Relaxed structures from a DFT study of CCHCHCO adsorbed on Rh(111)

They can include metastable forms and reference structures, such as a clean host or a free molecule. Learned potentials proposed many of the starting structures, and made any amorphous part.

A slab (C4H2ORh64), relaxed in rev-vdW-DF2 with the first 32 atoms held:
71
Lattice="10.7803 0 0 -5.3901 9.336 0 0 0 25" pbc="T T F"
Rh 0 1.556 6
Rh 2.695 1.556 6
Rh 5.39 1.556 6
Rh 8.085 1.556 6
Rh -1.347 3.89 6
Rh 1.347 3.89 6
Rh 4.043 3.89 6
Rh 6.738 3.89 6
Rh -2.695 6.224 6
Rh 0 6.224 6
Rh 2.695 6.224 6
Rh 5.39 6.224 6
Rh -4.043 8.558 6
Rh -1.348 8.558 6
Rh 1.348 8.558 6
Rh 4.043 8.558 6
Rh 1.347 0.778 8.2
Rh 4.043 0.778 8.2
Rh 6.738 0.778 8.2
Rh 9.433 0.778 8.2
Rh 0 3.112 8.2
Rh 2.695 3.112 8.2
Rh 5.39 3.112 8.2
Rh 8.085 3.112 8.2
Rh -1.347 5.446 8.2
Rh 1.347 5.446 8.2
Rh 4.043 5.446 8.2
Rh 6.738 5.446 8.2
Rh -2.695 7.78 8.2
Rh 0 7.78 8.2
Rh 2.695 7.78 8.2
Rh 5.39 7.78 8.2
Rh 0 0.009 10.365
Rh 2.692 0.009 10.351
Rh 5.375 0.005 10.365
Rh 8.078 0.002 10.368
Rh -1.325 2.32 10.39
Rh 1.347 2.325 10.371
Rh 4.032 2.328 10.375
Rh 6.734 2.329 10.367
Rh -2.69 4.668 10.358
Rh 0.002 4.663 10.385
Rh 2.679 4.661 10.379
Rh 5.379 4.668 10.358
Rh -4.045 7.016 10.373
Rh -1.356 7.017 10.371
Rh 1.337 7.006 10.359
Rh 4.038 7.006 10.36
Rh 5.409 1.577 12.53
Rh 8.071 1.556 12.537
Rh -1.38 3.897 12.528
Rh 4.059 3.906 12.527
Rh 6.731 3.891 12.524
Rh -2.709 6.188 12.519
Rh 2.692 6.245 12.521
Rh 5.372 6.21 12.525
Rh -0.023 6.254 12.533
Rh 3.994 8.548 12.529
Rh 1.323 8.565 12.539
Rh 1.332 3.965 12.575
Rh -4.117 8.511 12.557
Rh -0.045 1.534 12.703
Rh 2.697 1.628 12.685
Rh -1.33 8.538 12.652
C -2.706 9.293 13.793
C 1.381 2.171 14.207
O 1.306 3.384 14.6
C -3.844 9.131 14.65
C 0.757 1.008 14.792
H -3.976 8.287 15.332
H -0.001 1.114 15.573

A slab (C4H2ORh64), relaxed in rev-vdW-DF2 with the first 32 atoms held:
71
Lattice="10.7803 0 0 -5.3901 9.336 0 0 0 25" pbc="T T F"
Rh 0 1.556 6
Rh 2.695 1.556 6
Rh 5.39 1.556 6
Rh 8.085 1.556 6
Rh -1.347 3.89 6
Rh 1.347 3.89 6
Rh 4.043 3.89 6
Rh 6.738 3.89 6
Rh -2.695 6.224 6
Rh 0 6.224 6
Rh 2.695 6.224 6
Rh 5.39 6.224 6
Rh -4.043 8.558 6
Rh -1.348 8.558 6
Rh 1.348 8.558 6
Rh 4.043 8.558 6
Rh 1.347 0.778 8.2
Rh 4.043 0.778 8.2
Rh 6.738 0.778 8.2
Rh 9.433 0.778 8.2
Rh 0 3.112 8.2
Rh 2.695 3.112 8.2
Rh 5.39 3.112 8.2
Rh 8.085 3.112 8.2
Rh -1.347 5.446 8.2
Rh 1.347 5.446 8.2
Rh 4.043 5.446 8.2
Rh 6.738 5.446 8.2
Rh -2.695 7.78 8.2
Rh 0 7.78 8.2
Rh 2.695 7.78 8.2
Rh 5.39 7.78 8.2
Rh 0.003 0.004 10.373
Rh 2.688 0.001 10.362
Rh 5.381 0.002 10.369
Rh 1.342 2.323 10.359
Rh 4.037 2.325 10.368
Rh 6.73 2.33 10.359
Rh 9.432 2.331 10.355
Rh -2.702 4.68 10.361
Rh -0.006 4.672 10.368
Rh 2.691 4.67 10.363
Rh 5.382 4.68 10.363
Rh -4.045 7.025 10.383
Rh -1.363 7.008 10.361
Rh 1.341 7.006 10.362
Rh 4.041 7.017 10.378
Rh 2.707 9.329 10.402
Rh -0.049 1.614 12.518
Rh 5.409 1.576 12.529
Rh 8.065 1.576 12.527
Rh -1.359 3.901 12.526
Rh 1.345 3.895 12.532
Rh 4.032 3.892 12.532
Rh 6.73 3.895 12.523
Rh -2.699 6.191 12.533
Rh -0.011 6.225 12.535
Rh 2.675 6.212 12.524
Rh 5.386 6.197 12.518
Rh 1.323 8.557 12.538
Rh 2.691 1.606 12.605
Rh -1.316 8.53 12.618
Rh 4.009 8.551 12.619
Rh -4.104 8.569 12.729
C 2.808 0.049 13.827
C -4.938 8.686 14.538
O 4.597 8.53 14.656
C 2.578 0.089 15.244
C -4.062 9.033 15.638
H 3.35 0.442 15.933
H -4.428 9.043 16.667

A slab (C4H2ORh64), relaxed in rev-vdW-DF2 with the first 32 atoms held:
71
Lattice="10.7803 0 0 -5.3901 9.336 0 0 0 25" pbc="T T F"
Rh 0 1.556 6
Rh 2.695 1.556 6
Rh 5.39 1.556 6
Rh 8.085 1.556 6
Rh -1.347 3.89 6
Rh 1.347 3.89 6
Rh 4.043 3.89 6
Rh 6.738 3.89 6
Rh -2.695 6.224 6
Rh 0 6.224 6
Rh 2.695 6.224 6
Rh 5.39 6.224 6
Rh -4.043 8.558 6
Rh -1.348 8.558 6
Rh 1.348 8.558 6
Rh 4.043 8.558 6
Rh 1.347 0.778 8.2
Rh 4.043 0.778 8.2
Rh 6.738 0.778 8.2
Rh 9.433 0.778 8.2
Rh 0 3.112 8.2
Rh 2.695 3.112 8.2
Rh 5.39 3.112 8.2
Rh 8.085 3.112 8.2
Rh -1.347 5.446 8.2
Rh 1.347 5.446 8.2
Rh 4.043 5.446 8.2
Rh 6.738 5.446 8.2
Rh -2.695 7.78 8.2
Rh 0 7.78 8.2
Rh 2.695 7.78 8.2
Rh 5.39 7.78 8.2
Rh -0.001 0.006 10.359
Rh 2.696 0.008 10.368
Rh 5.382 0.005 10.372
Rh 8.073 0.011 10.363
Rh 1.345 2.342 10.364
Rh 4.047 2.336 10.364
Rh 6.729 2.34 10.367
Rh 9.424 2.345 10.363
Rh -0.001 4.677 10.363
Rh 2.705 4.662 10.38
Rh 5.375 4.654 10.389
Rh 8.064 4.671 10.389
Rh -1.355 7.014 10.366
Rh 1.341 7.007 10.369
Rh 4.037 6.997 10.36
Rh 6.73 7.005 10.366
Rh 8.104 1.546 12.532
Rh -0.025 1.564 12.523
Rh -1.341 3.912 12.522
Rh 1.306 3.919 12.526
Rh 2.683 6.231 12.533
Rh 5.368 6.249 12.522
Rh -2.691 6.264 12.52
Rh -0.017 6.255 12.534
Rh -4.09 8.546 12.531
Rh 1.385 8.551 12.537
Rh 4.035 8.563 12.52
Rh 2.601 1.594 12.584
Rh 6.791 3.925 12.573
Rh 5.439 1.577 12.697
Rh 3.978 3.895 12.704
Rh -1.343 8.552 12.665
C 3.996 0.765 13.832
C 5.29 2.992 14.216
O 6.305 3.654 14.61
C 3.293 1.69 14.665
C 3.958 2.984 14.78
H 2.502 1.402 15.362
H 3.682 3.7 15.56

A slab (C4H2ORh64), relaxed in rev-vdW-DF2 with the first 32 atoms held:
71
Lattice="10.7803 0 0 -5.3901 9.336 0 0 0 25" pbc="T T F"
Rh 0 1.556 6
Rh 2.695 1.556 6
Rh 5.39 1.556 6
Rh 8.085 1.556 6
Rh -1.347 3.89 6
Rh 1.347 3.89 6
Rh 4.043 3.89 6
Rh 6.738 3.89 6
Rh -2.695 6.224 6
Rh 0 6.224 6
Rh 2.695 6.224 6
Rh 5.39 6.224 6
Rh -4.043 8.558 6
Rh -1.348 8.558 6
Rh 1.348 8.558 6
Rh 4.043 8.558 6
Rh 1.347 0.778 8.2
Rh 4.043 0.778 8.2
Rh 6.738 0.778 8.2
Rh 9.433 0.778 8.2
Rh 0 3.112 8.2
Rh 2.695 3.112 8.2
Rh 5.39 3.112 8.2
Rh 8.085 3.112 8.2
Rh -1.347 5.446 8.2
Rh 1.347 5.446 8.2
Rh 4.043 5.446 8.2
Rh 6.738 5.446 8.2
Rh -2.695 7.78 8.2
Rh 0 7.78 8.2
Rh 2.695 7.78 8.2
Rh 5.39 7.78 8.2
Rh 5.379 0.011 10.345
Rh 2.695 0.006 10.375
Rh 8.095 0.003 10.374
Rh 1.337 2.328 10.365
Rh 4.032 2.334 10.351
Rh 6.739 2.321 10.384
Rh 9.419 2.325 10.377
Rh -0.013 4.672 10.362
Rh 2.69 4.676 10.367
Rh 5.386 4.67 10.37
Rh 8.078 4.673 10.366
Rh -4.047 7.01 10.368
Rh -1.346 7.025 10.385
Rh 1.347 7.004 10.361
Rh 4.04 7.01 10.368
Rh 5.381 9.335 10.376
Rh -0.003 1.578 12.526
Rh 2.647 1.591 12.525
Rh -1.37 3.895 12.528
Rh 1.336 3.9 12.529
Rh 4.029 3.906 12.54
Rh 6.729 3.919 12.537
Rh -2.694 6.243 12.537
Rh -0.004 6.188 12.525
Rh 2.696 6.209 12.529
Rh 5.385 6.245 12.535
Rh 1.372 8.507 12.51
Rh -4.027 8.561 12.545
Rh 5.365 1.65 12.588
Rh 8.069 1.556 12.665
Rh -1.366 8.569 12.682
Rh 4.052 8.572 12.697
C 5.449 0.1 13.777
C 9.09 0.023 14.551
C 7.766 0.719 14.589
C 1.212 9.103 14.551
H 7.715 1.54 15.324
H 1.191 8.265 15.261
O 4.562 9.318 15.395

A slab (C4H2ORh64), relaxed in rev-vdW-DF2 with the first 32 atoms held:
71
Lattice="10.7803 0 0 -5.3901 9.336 0 0 0 25" pbc="T T F"
Rh 0 1.556 6
Rh 2.695 1.556 6
Rh 5.39 1.556 6
Rh 8.085 1.556 6
Rh -1.347 3.89 6
Rh 1.347 3.89 6
Rh 4.043 3.89 6
Rh 6.738 3.89 6
Rh -2.695 6.224 6
Rh 0 6.224 6
Rh 2.695 6.224 6
Rh 5.39 6.224 6
Rh -4.043 8.558 6
Rh -1.348 8.558 6
Rh 1.348 8.558 6
Rh 4.043 8.558 6
Rh 1.347 0.778 8.2
Rh 4.043 0.778 8.2
Rh 6.738 0.778 8.2
Rh 9.433 0.778 8.2
Rh 0 3.112 8.2
Rh 2.695 3.112 8.2
Rh 5.39 3.112 8.2
Rh 8.085 3.112 8.2
Rh -1.347 5.446 8.2
Rh 1.347 5.446 8.2
Rh 4.043 5.446 8.2
Rh 6.738 5.446 8.2
Rh -2.695 7.78 8.2
Rh 0 7.78 8.2
Rh 2.695 7.78 8.2
Rh 5.39 7.78 8.2
Rh 1.343 2.339 10.365
Rh 4.035 2.33 10.357
Rh 6.732 2.322 10.361
Rh 9.426 2.334 10.366
Rh -2.698 4.674 10.366
Rh -0.001 4.676 10.37
Rh 2.7 4.69 10.386
Rh 5.389 4.659 10.351
Rh -4.041 7.007 10.353
Rh -1.36 6.997 10.396
Rh 1.353 7.003 10.379
Rh 4.04 7.003 10.357
Rh -2.699 9.333 10.354
Rh -0.028 9.305 10.412
Rh 2.683 9.326 10.362
Rh 5.369 9.329 10.359
Rh -0.002 1.581 12.528
Rh 2.682 1.589 12.52
Rh 5.387 1.557 12.526
Rh 8.092 1.557 12.542
Rh 4.047 3.843 12.52
Rh 6.753 3.842 12.524
Rh -1.345 3.903 12.532
Rh 1.353 3.914 12.536
Rh 5.436 6.128 12.53
Rh 0.038 6.214 12.547
Rh -4.04 8.609 12.536
Rh 1.323 8.581 12.537
Rh -2.713 6.212 12.615
Rh 4.056 8.63 12.618
Rh 2.718 6.246 12.703
Rh -1.338 8.573 12.658
C 4.224 7.092 13.796
C -3.355 7.727 14.177
O -2.216 8.164 14.599
C 5.196 6.503 14.698
C 6.587 6.788 14.889
H 4.812 5.7 15.339
H 7.085 6.236 15.696
